Relaxed surfaces of GeSSe (I212121)

Miller indices refer to the conventional cell with roughly a = 5.8 Å, b = 5.7 Å, c = 9.5 Å. A slab's termination, or an adsorbate's site, needn't be the most stable one. Unless it was free, the lattice is the bulk crystal's, which may come from another functional.

A (100) slab (20 Ge, 20 S and 20 Se atoms), relaxed in r2SCAN:
60
Lattice="9.2796 0 0 0 11.4511 0 0 0 28.7419" pbc="T T F"
Se 8.685 0.393 7.108
S 6.937 1.737 7.229
Se 5.931 5.167 7.272
S 6.748 8.735 7.265
Ge 8.288 5.325 8.256
Ge 5.943 7.078 8.615
Ge 7.845 10.159 8.556
Ge 6.749 1.823 9.464
Se 4.129 8.328 9.482
Se 0.333 8.915 9.484
Se 8.937 3.057 9.649
Se 4.793 3.014 10.032
S 2.454 0.146 10.119
S 2.078 5.508 10.082
S 7.358 6.405 10.122
S 6.684 11.185 10.186
Ge 3.257 7.064 11.254
Ge 1.231 10.124 11.298
Ge 0.932 4.137 11.438
Ge 3.538 1.544 11.472
S 2.204 8.544 12.564
S 2.192 2.83 12.731
Se 4.589 5.766 12.723
Se 9.169 5.652 12.898
Se 0.047 11.43 12.887
Se 4.542 0.058 13.016
S 7.003 8.617 13.022
S 6.798 2.832 13.155
Ge 5.75 7.192 14.213
Ge 7.959 4.294 14.371
Ge 8.122 10.02 14.371
Ge 5.75 1.396 14.528
S 6.798 5.757 15.587
Se 4.542 8.53 15.726
S 7.003 11.423 15.72
Se 9.169 2.936 15.844
Se 0.047 8.609 15.855
Se 4.589 2.822 16.019
S 2.192 5.759 16.011
S 2.204 0.044 16.178
Ge 0.932 4.452 17.304
Ge 3.538 7.044 17.27
Ge 1.231 9.916 17.444
Ge 3.257 1.524 17.488
S 7.358 2.183 18.619
S 2.454 8.442 18.623
S 6.684 8.854 18.556
S 2.078 3.08 18.66
Se 4.793 5.575 18.71
Se 8.937 5.531 19.093
Se 4.129 0.26 19.26
Ge 6.749 6.765 19.278
Se 0.333 11.125 19.257
Ge 5.943 1.511 20.127
Ge 7.845 9.88 20.186
Ge 8.288 3.263 20.486
Se 5.931 3.421 21.469
S 6.937 6.851 21.512
S 6.748 11.304 21.477
Se 8.685 8.195 21.634
